Relaxed crystal structures

BaClF (Pnma), relaxed in r2SCAN:
{"group": "Pnma", "cell": {"a": 7.575, "b": 4.502, "c": 7.971}, "sites": [["Ba", "4c", 0.2066, 0.25, 0.1021], ["F", "4c", 0.3527, 0.25, 0.4263], ["Cl", "4c", 0.4944, 0.25, 0.8166]]}
